Relaxed crystal structures

Ta2TeO8 (P21/c), relaxed in HSE06:
{"group": "P2_1/c", "cell": {"a": 9.924, "b": 4.905, "c": 5.39, "beta": 95.72}, "sites": [["Te", "2a", 0, 0, 0], ["Ta", "4e", 0.3614, -0.0017, 0.1451], ["O", "4e", 0.1817, 0.8746, 0.0514], ["O", "4e", 0.3286, 0.3159, 0.9283], ["O", "4e", 0.441, 0.8267, 0.8328], ["O", "4e", 0.0495, 0.3051, 0.2131]]}

Sb2TeO8 (P21/c), relaxed in HSE06:
{"group": "P2_1/c", "cell": {"a": 9.772, "b": 4.849, "c": 5.34, "beta": 95.18}, "sites": [["Te", "2a", 0, 0, 0], ["Sb", "4e", 0.3583, 0.011, 0.1331], ["O", "4e", 0.1811, 0.851, 0.0469], ["O", "4e", 0.3184, 0.3421, 0.9445], ["O", "4e", 0.4386, 0.8311, 0.8395], ["O", "4e", 0.0537, 0.3069, 0.2102]]}

As2TeO8 (P21/c), relaxed in HSE06:
{"group": "P2_1/c", "cell": {"a": 9.231, "b": 5.161, "c": 5.165, "beta": 91.68}, "sites": [["Te", "2a", 0, 0, 0], ["As", "4e", 0.3618, 0.0734, 0.0588], ["O", "4e", 0.1995, 0.8989, 0.0177], ["O", "4e", 0.3153, 0.3436, 0.8762], ["O", "4e", 0.4486, 0.8498, 0.8583], ["O", "4e", 0.0382, 0.3099, 0.1919]]}

SiTe2O8 (P2/c), relaxed in HSE06:
{"group": "P2/c", "cell": {"a": 5.096, "b": 5.095, "c": 11.957, "beta": 113.74}, "sites": [["Te", "2a", 0, 0, 0], ["Te", "2b", 0.5, 0.5, 0], ["Si", "2f", 0.5, 0.7642, 0.25], ["O", "4g", 0.2369, 0.9525, 0.1671], ["O", "4g", 0.6106, 0.579, 0.1673], ["O", "4g", 0.1814, 0.3186, 0], ["O", "4g", 0.7371, 0.1899, 0.05]]}

SiTe2O8 (P-1), relaxed in HSE06:
{"group": "P-1", "cell": {"a": 5.05, "b": 5.05, "c": 11.823, "alpha": 90.91, "beta": 113.83, "gamma": 90}, "sites": [["Te", "1a", 0, 0, 0], ["Te", "1b", 0, 0, 0.5], ["Te", "1e", 0.5, 0.5, 0], ["Te", "1h", 0.5, 0.5, 0.5], ["Si", "2i", 0.5085, 0.7633, 0.25], ["O", "2i", 0.1975, 0.8895, 0.1651], ["O", "2i", 0.6605, 0.6331, 0.1645], ["O", "2i", 0.2292, 0.3146, 0.0414], ["O", "2i", 0.7453, 0.1921, 0.0542], ["O", "2i", 0.7175, -0.0012, 0.3354], ["O", "2i", 0.4607, 0.5352, 0.335], ["O", "2i", 0.8523, 0.3115, 0.5414], ["O", "2i", 0.2586, 0.1919, 0.4458]]}

SiTe2O8 (P21), relaxed in HSE06:
{"group": "P2_1", "cell": {"a": 9.33, "b": 4.996, "c": 5.195, "beta": 92.87}, "sites": [["Te", "2a", -0.0076, 0, 0.7482], ["Te", "2a", 0.3654, 0.0551, 0.8385], ["Si", "2a", 0.6448, 0.9425, 0.6694], ["O", "2a", 0.1909, 0.8752, 0.7797], ["O", "2a", 0.8004, 0.1109, 0.7155], ["O", "2a", 0.3182, 0.3497, 0.6349], ["O", "2a", 0.6861, 0.6678, 0.8425], ["O", "2a", 0.4614, 0.853, 0.6006], ["O", "2a", 0.5662, 0.1586, 0.9016], ["O", "2a", 0.0452, 0.3102, 0.9432], ["O", "2a", 0.9555, 0.6813, 0.5555]]}

SiTe2O8 (C2), relaxed in HSE06:
{"group": "C2", "cell": {"a": 21.889, "b": 4.862, "c": 5.222, "beta": 101.01}, "sites": [["Te", "4c", 0.0828, -0.004, 0.0941], ["Te", "4c", 0.0825, 0.5, 0.5929], ["Si", "4c", 0.2076, 0.7532, 0.464], ["O", "2a", 0, 0.1371, 0], ["O", "2b", 0, 0.3562, 0.5], ["O", "4c", 0.1069, 0.3087, 0.3099], ["O", "4c", 0.1082, 0.1877, 0.8117], ["O", "4c", 0.0606, 0.6808, 0.8828], ["O", "4c", 0.057, 0.813, 0.3782], ["O", "4c", 0.165, 0.8605, 0.1915], ["O", "4c", 0.1648, 0.6388, 0.6663], ["O", "4c", 0.2484, 0.0074, 0.6019]]}

SiTe2O8 (P2), relaxed in HSE06:
{"group": "P2", "cell": {"a": 21.884, "b": 4.921, "c": 5.184, "beta": 100.96}, "sites": [["Te", "2e", 0.0833, 0, 0.0906], ["Te", "2e", 0.0833, 0.5005, 0.5905], ["Te", "2e", 0.2494, 0.4993, 0.7753], ["Te", "2e", 0.2491, 0.0046, 0.2743], ["Si", "2e", 0.3743, 0.2564, 0.1452], ["Si", "2e", 0.4596, 0.7564, 0.2167], ["O", "1a", 0, 0.1305, 0], ["O", "1b", 0, 0.3702, 0.5], ["O", "1c", 0.5, 0.6639, 0], ["O", "1d", 0.5, 0.8425, 0.5], ["O", "2e", 0.105, 0.3164, 0.298], ["O", "2e", 0.1046, 0.1829, 0.7969], ["O", "2e", 0.0616, 0.6835, 0.8832], ["O", "2e", 0.0612, 0.8162, 0.3822], ["O", "2e", 0.1665, 0.866, 0.1825], ["O", "2e", 0.1666, 0.635, 0.6786], ["O", "2e", 0.2733, 0.8108, 0.9913], ["O", "2e", 0.2747, 0.6941, 0.4936], ["O", "2e", 0.2266, 0.1874, 0.5628], ["O", "2e", 0.2235, 0.3158, 0.0595], ["O", "2e", 0.3314, 0.3624, 0.8711], ["O", "2e", 0.3312, 0.1447, 0.3487], ["O", "2e", 0.4163, 0.5067, 0.2752], ["O", "2e", 0.4187, 0.013, 0.0884]]}
